Relaxed structures from a DFT study of interstitial O near the interface of amorphous HfO2 on amorphous InGaZnO4

They can include metastable forms and reference structures, such as a clean host or a free molecule. Learned potentials proposed many of the starting structures, and made any amorphous part.

A periodic cell (Ga40Hf80In40O321Zn40), relaxed in HSE06:
521
Lattice="11 11 0 -11 11 0 0 0 26.3517" pbc="T T T"
O -4.941 8.415 0.107
O 6.057 8.418 0.117
O -3.103 12.069 0.057
O 7.881 12.066 0.059
In -9.282 9.322 0.241
In 1.72 9.324 0.249
O 4.374 5.732 0.433
O 4.368 16.729 0.425
O -5.816 11.094 0.478
O 5.185 11.095 0.474
Ga 0.873 4.338 0.725
O -7.566 8.285 0.658
O 3.435 8.287 0.664
Ga 0.869 15.333 0.714
In -1.463 2.151 0.893
O -0.606 5.614 0.882
In -1.436 13.136 0.903
O -0.603 16.611 0.879
Zn -5.772 13.032 1.007
Zn 5.235 13.032 1.004
O 0.192 7.98 1.127
O 0.196 18.975 1.119
O -3.331 9.79 1.512
O 7.67 9.793 1.516
Zn -4.028 7.489 1.59
Zn 6.972 7.481 1.589
O -3.813 5.422 1.686
O -3.811 16.415 1.684
In -6.16 9.567 1.809
In 4.845 9.568 1.809
In -1.296 9.54 1.874
O -10.258 10.296 1.854
O 0.744 10.301 1.86
In -9.118 12.038 1.918
In 1.889 12.04 1.91
In -1.295 20.534 1.863
O 0.785 2.854 2.002
O 1.847 5.38 1.979
O 0.764 13.839 1.986
O 1.848 16.367 1.976
Zn -3.728 11.6 2.057
Zn 7.275 11.6 2.069
Ga -1.996 5.515 2.218
In 3.636 6.61 2.195
O -7.354 13.148 2.207
O 3.648 13.153 2.202
Ga -1.995 16.508 2.215
In 3.635 17.607 2.189
O -2.223 7.449 2.314
O -2.222 18.444 2.312
O -4.392 13.419 2.377
O 6.61 13.423 2.377
Ga 0.65 6.773 2.465
Ga 0.648 17.762 2.455
O -1.758 3.675 2.627
O -1.759 14.667 2.628
O -1.746 11.884 2.668
O 9.253 11.898 2.666
O -5.652 7.751 2.775
O 5.352 7.751 2.778
O -7.795 10.441 2.82
O 3.209 10.448 2.815
Zn 2.947 3.777 2.903
Zn 2.955 14.783 2.898
Zn -4.807 15.217 2.917
Zn 6.198 15.219 2.918
O 1.984 7.834 3.113
O 1.982 18.824 3.103
O -5.141 10.841 3.39
O 5.858 10.842 3.394
O 4.499 4.896 3.466
O 4.504 15.899 3.465
O -0.536 5.932 3.632
Ga -9.366 9.612 3.564
Ga 1.644 9.623 3.571
O -0.536 16.924 3.627
Zn -6.757 11.927 3.706
Zn 4.242 11.932 3.706
In 0.103 3.854 3.792
Zn -2.844 13.452 3.837
Zn 8.164 13.458 3.845
In 0.104 14.846 3.788
O -0.714 9.293 3.931
O -0.712 20.291 3.921
O -9.784 11.603 4.095
O 1.222 11.604 4.101
O -3.348 5.987 4.539
In -1.896 7.596 4.52
O -3.347 16.986 4.538
In -1.895 18.594 4.514
O 1.99 4.019 4.588
In -0.805 11.366 4.599
In 10.188 11.366 4.59
O 1.993 15.013 4.581
In -5.219 7.181 4.741
In 5.787 7.181 4.742
Ga -4.158 10.374 4.843
Ga 6.838 10.373 4.847
O 3.681 6.847 4.949
O 3.674 17.841 4.946
O -3.727 8.641 4.979
O 7.276 8.641 4.981
O -4.217 14.272 5.034
O 6.785 14.272 5.041
O -0.803 2.644 5.186
O -2.821 11.657 5.241
O 8.174 11.658 5.24
O -0.787 13.636 5.192
O -8.946 9.427 5.418
O 2.07 9.439 5.424
O -7.254 12.688 5.398
O 3.746 12.694 5.398
In 3.625 4.85 5.546
In 3.624 15.846 5.546
Ga -3.748 4.817 5.9
Ga -3.747 15.813 5.898
Ga -8.004 8.023 6.127
Ga 3 8.028 6.13
In -8.983 11.607 6.078
In 2.022 11.612 6.089
Zn -5.561 13.15 6.062
Zn 5.437 13.153 6.065
O -5.372 5.616 6.306
O -5.023 11.08 6.323
O 5.972 11.079 6.328
O -5.368 16.616 6.308
O -1.096 7.493 6.465
O -0.038 10.73 6.502
O -1.091 18.487 6.457
O -0.046 21.73 6.488
O -6.255 8.472 6.717
O 4.744 8.475 6.732
Zn 0.374 8.782 6.769
Zn 0.373 19.781 6.758
Ga -0.374 3.043 6.936
Ga -0.363 14.038 6.942
Ga -3.26 11.963 7.089
Ga 7.732 11.964 7.088
O 0.058 4.755 7.43
O -2.683 4.891 7.407
O 1.808 7.426 7.37
O 0.065 15.752 7.43
O -2.678 15.887 7.402
O 1.812 18.423 7.376
Ga -6.129 10.142 7.464
Ga 4.871 10.146 7.477
O 0.995 1.911 7.572
O 3.286 4.518 7.563
Ga -1.248 6.085 7.59
O 1.001 12.91 7.599
O 3.286 15.508 7.563
Ga -1.244 17.081 7.584
Zn -5.463 6.964 7.73
Zn 5.543 6.964 7.732
O -7.875 10.694 7.687
O 3.129 10.711 7.706
O -4.52 13.236 7.7
O 6.468 13.233 7.711
O -1.813 2.161 7.762
O -1.802 13.157 7.768
Zn 1.732 5.609 8.086
O -2.55 10.583 8.081
O 8.443 10.579 8.067
Zn 1.736 16.606 8.088
In -0.611 11.369 8.436
In 10.382 11.369 8.42
O -3.836 7.287 8.701
O 7.172 7.29 8.699
O 0.588 9.517 8.849
O 0.579 20.516 8.829
In -3.213 3.45 8.928
In -3.2 14.449 8.926
O -5.262 10.404 9.031
O 5.738 10.412 9.044
Zn 2.042 2.255 9.118
Ga -8.641 9.983 9.24
Zn 2.021 13.255 9.166
Ga 4.201 4.53 9.253
O 4.504 6.43 9.268
O -0.767 6.664 9.335
In -3.457 9.194 9.276
In 7.544 9.198 9.277
Ga 2.364 9.997 9.256
Ga 4.192 15.533 9.255
O 4.488 17.435 9.259
O -0.768 17.655 9.329
Zn -5.496 12.38 9.443
Zn 5.493 12.388 9.459
O -7.058 13.677 9.515
O 3.923 13.685 9.555
O -7.387 8.899 10.013
O 3.618 8.901 10.009
O -4.895 15.48 9.996
O 6.088 15.482 9.996
O 2.377 5.412 10.094
Ga -0.105 8.315 10.086
O 2.381 16.391 10.107
Ga -0.12 19.317 10.064
O -8.86 11.462 10.249
O 2.141 11.465 10.283
O -3.827 12.953 10.285
O 7.165 12.96 10.302
O -0.909 11.892 10.395
O 10.073 11.889 10.373
Ga 3.146 7.136 10.544
Ga 3.133 18.131 10.546
O -2.026 3.967 10.611
In -4.702 6.601 10.55
In 6.316 6.599 10.55
O -1.735 9.009 10.601
O -2.006 14.958 10.615
O -1.742 20.003 10.599
Ga -1.41 5.692 10.784
Ga -1.396 16.685 10.787
O 1.367 2.756 10.888
O 1.346 13.749 10.949
O 1.383 7.888 11.103
O -4.54 8.779 11.087
O 6.462 8.774 11.089
Ga -6.11 9.837 11.108
Ga 4.895 9.838 11.111
O 1.369 18.888 11.07
O -5.984 11.664 11.287
O 5.013 11.665 11.302
In -2.669 11.684 11.376
In 8.328 11.684 11.385
Zn -10.361 11.604 11.522
In -7.634 12.845 11.541
Ga 1.692 4.398 11.595
O -2.858 6.441 11.61
Zn 0.639 11.606 11.564
In 3.368 12.848 11.578
Ga 1.684 15.406 11.63
O -2.843 17.433 11.616
Zn -4.225 14.363 11.69
Zn 6.76 14.365 11.701
O -0.025 5.202 11.883
O -6.481 6.732 11.869
O 4.527 6.737 11.876
O -0.019 16.21 11.906
O 3.504 3.924 12.085
O 3.463 14.921 12.166
In -1.17 3.251 12.471
In -2.426 8.45 12.535
In -1.149 14.254 12.487
In -2.432 19.452 12.544
O 0.279 9.949 12.584
O 0.279 20.954 12.56
O -6.78 9.43 12.796
O 4.215 9.416 12.79
Ga 4.457 5.213 12.874
O -3.072 13.178 12.894
O 7.922 13.179 12.913
Ga 4.436 16.233 12.9
Ga 1.036 8.325 12.988
O -2.912 10.513 13.012
O 8.094 10.509 13.017
Ga 1.03 19.332 12.959
O -0.216 1.575 13.108
O -4.82 15.53 13.148
O -0.238 12.57 13.19
O 6.162 15.538 13.15
O -0.624 7.465 13.33
O -8.393 12.034 13.284
O 2.624 12.023 13.325
O -0.631 18.487 13.354
O 1.203 3.937 13.522
O 1.98 6.69 13.518
Zn -5.479 8.305 13.519
Zn 5.498 8.252 13.494
O 1.993 17.72 13.457
O 1.141 14.922 13.597
Zn -3.28 5.822 13.705
Zn -3.259 16.808 13.722
O 7.209 7.641 13.832
O -3.78 7.664 13.838
Zn 10.271 10.757 13.938
O -1.648 4.65 13.955
Zn -0.745 10.734 13.953
O -1.628 15.623 13.998
Hf 0.218 5.7 14.088
Zn -7.772 10.351 14.136
Hf 0.216 16.74 14.131
Zn 3.252 10.322 14.152
Hf 1.404 2.143 14.436
Hf 1.414 13.126 14.468
Hf -3.586 11.98 14.63
O 4.262 5.524 14.697
Hf 7.419 11.992 14.659
O 4.254 16.537 14.727
O 1.837 8.844 14.764
O 1.828 19.881 14.753
O -5.333 13.264 15.062
O 5.63 13.274 15.083
Hf 2.987 7.109 15.306
O -6.294 8.237 15.344
O 4.687 8.202 15.331
Hf 2.977 18.17 15.273
O -2.048 10.897 15.394
O 8.984 10.945 15.386
Hf -5.339 15.24 15.392
Hf 5.672 15.253 15.403
O 0.655 11.323 15.516
O -10.342 11.364 15.485
O -0.082 2.911 15.669
O -3.657 5.224 15.67
O -4.925 10.843 15.726
O 6.078 10.839 15.728
O -2.572 13.369 15.718
O -3.673 16.21 15.689
O 8.367 13.383 15.785
O -8.083 13.696 15.753
O 1.638 16.69 15.822
O -0.717 6.023 15.883
O 2.855 13.62 15.851
O 0.083 13.799 15.936
O -0.808 17.023 15.914
O 1.756 5.519 15.958
O -7.689 10.791 16.046
O 3.338 10.741 16.058
Hf -1.794 4.289 16.154
Hf -1.821 15.281 16.197
Hf -6.491 12.292 16.508
Hf 4.508 12.273 16.527
Hf -0.969 1.234 16.574
Hf -1.009 12.167 16.574
Hf 1.302 9.746 16.715
Hf -9.699 9.784 16.724
Hf -5.147 9.044 16.791
Hf 5.819 9.046 16.778
O -3.473 8.047 16.941
O 7.507 8.082 16.934
O 2.375 7.849 17.147
O -0.202 8.264 17.146
O 2.4 18.877 17.14
O -0.188 19.271 17.13
Hf 1.89 3.557 17.349
O -5.672 15.266 17.318
O 5.406 15.287 17.34
Hf 0.594 17.424 17.441
Hf 0.609 6.427 17.472
Hf 1.752 14.356 17.483
O -0.056 4.31 17.605
O 1.014 1.688 17.717
O -0.126 15.348 17.651
O -0.527 10.612 17.814
O 10.42 10.589 17.801
O -2.625 4.649 17.948
O -5.889 7.412 17.916
O 5.085 7.409 17.908
O -5.184 12.475 18.041
O 5.828 12.466 18.044
O -2.702 15.622 17.963
Hf -4.225 6.101 18.15
Hf -1.957 8.765 18.146
Hf -1.953 19.785 18.122
O -7.564 13.325 18.237
Hf -4.247 17.122 18.156
O -1.608 1.991 18.334
O -1.673 12.983 18.302
O 3.461 13.294 18.262
O -8.727 10.244 18.371
O 2.249 10.267 18.353
O -5.894 9.92 18.525
O 5.088 9.917 18.524
O 2.097 16.156 18.548
O 2.15 5.227 18.605
O -3.054 10.411 18.556
O 7.939 10.415 18.591
O 1.023 12.988 18.664
O 1.019 2.361 19.003
Hf -7.449 8.501 19.009
Hf 3.533 8.502 19.024
Hf -5.799 14.219 19.149
O -2.856 7.186 19.208
Hf 5.215 14.217 19.15
O -2.877 18.193 19.194
Hf -1.1 3.788 19.3
O -0.397 6.099 19.314
Hf -1.174 14.778 19.303
O -0.413 17.141 19.32
Hf -1.325 11.417 19.644
O -5.143 5.286 19.694
O 1.646 7.792 19.7
Hf -4.682 11.253 19.741
Hf 9.634 11.405 19.658
Hf -8.406 11.834 19.703
Hf 2.55 11.848 19.684
O -5.164 16.28 19.684
O 1.671 18.78 19.696
Hf 6.294 11.253 19.755
O -1.019 8.999 19.97
O -1.027 19.974 19.968
O -4.181 13.49 20.171
O 6.827 13.491 20.166
Hf 1.391 5.791 20.407
O -6.466 12.267 20.358
O 4.542 12.275 20.374
Hf 1.377 16.775 20.37
O -2.345 4.756 20.529
O -2.369 15.774 20.537
O -7.987 9.941 20.622
O 2.993 9.927 20.616
O -10.47 11.181 20.55
O 0.522 11.187 20.618
O -6.736 7.599 20.662
O 4.251 7.59 20.659
O 0.416 15.041 20.722
O -1.303 2.205 20.78
O 0.421 4.077 20.806
O -1.301 13.202 20.752
O -6.83 14.825 20.804
O 4.173 14.834 20.789
Hf -1.742 6.659 20.921
O -2.889 11.17 20.919
O 8.085 11.185 20.947
Hf -1.746 17.687 20.905
Hf 0.789 9.139 21.048
Hf 0.794 20.131 21.025
O -5.004 9.924 21.436
O 5.979 9.915 21.445
O -8.722 12.971 21.413
O 2.27 13.008 21.385
Hf 4.67 5.719 21.601
Hf 4.681 16.718 21.587
Hf -3.456 3.532 21.723
Hf -3.479 14.543 21.731
O 0.16 18.036 21.741
O 0.158 7.042 21.75
Hf 0.382 2.246 21.884
O -3.074 7.82 21.864
Hf 0.38 13.242 21.869
O -3.084 18.829 21.866
O 2.555 5.946 22.012
O 2.547 16.932 21.977
O -4.477 5.204 22.274
Hf -6.805 9.223 22.252
Hf 4.18 9.226 22.255
Hf -6.877 13.334 22.338
Hf 4.126 13.333 22.317
O -4.49 16.21 22.281
Hf -3.091 9.772 22.385
Hf 7.891 9.777 22.398
O 2.076 8.698 22.608
O -0.922 9.559 22.574
O 2.081 19.692 22.589
O -0.928 20.572 22.561
O -6.945 11.226 22.847
O 4.032 11.227 22.845
O -2.044 5.633 22.86
O -4.839 13.428 22.886
O 6.162 13.426 22.876
O -2.048 16.64 22.854
O -5.899 7.384 23.086
O 5.087 7.384 23.087
O 4.146 4.285 23.221
O -2.288 13.897 23.236
O 4.152 15.287 23.206
O -2.297 2.901 23.262
Hf 1.538 17.967 23.436
O 0.601 0.819 23.453
O 0.395 3.386 23.545
Hf 1.533 6.978 23.465
O 0.601 11.822 23.453
O 0.4 14.393 23.524
Hf -3.751 6.721 23.556
Hf -3.75 17.726 23.558
O -2.488 11.117 24.01
O 8.505 11.109 24.021
O -3.743 8.767 24.106
O 7.244 8.764 24.115
O -7.746 13.107 24.303
O 3.256 13.117 24.297
Hf -1.312 15.424 24.332
Hf -1.314 4.42 24.35
Hf -0.602 10.42 24.375
Hf 10.395 10.418 24.37
O -7.027 9.265 24.495
O 3.973 9.269 24.5
O 0.094 6.026 24.594
O -4.877 11.319 24.588
O 6.117 11.317 24.579
Hf -3.676 12.993 24.569
Hf 7.304 13.001 24.575
O 0.1 17.025 24.582
O 2.955 6.355 24.709
O 2.96 17.347 24.687
O -5.107 5.847 24.886
O 0.622 8.633 24.898
Hf -6.874 11.236 24.873
Hf 4.122 11.241 24.869
O -5.106 16.856 24.89
O 0.62 19.637 24.887
Hf 1.196 2.06 25.009
Hf 1.198 13.067 24.997
Hf 3.99 4.367 25.185
Hf 3.991 15.361 25.167
O -2.499 17.359 25.248
O -2.503 6.352 25.252
Hf -6.416 7.425 25.313
Hf 4.587 7.432 25.316
O -2.77 3.61 25.602
O -2.779 14.62 25.567
O 5.553 14.083 25.739
Hf -3.716 10.026 25.781
Hf 7.282 10.031 25.785
O -5.452 14.091 25.752
Hf -0.837 18.276 25.849
O -0.209 0.805 25.919
O -0.267 3.337 25.946
Hf -0.844 7.277 25.86
O -1.693 9.247 25.883
O -0.199 11.803 25.92
O -0.273 14.336 25.931
O -1.694 20.244 25.883
O 2.25 3.695 26.003
O 2.247 14.698 25.994
O -8.624 11.373 26.12
O 2.378 11.377 26.118
Zn -4.162 4.816 26.242
Zn -4.166 15.808 26.24
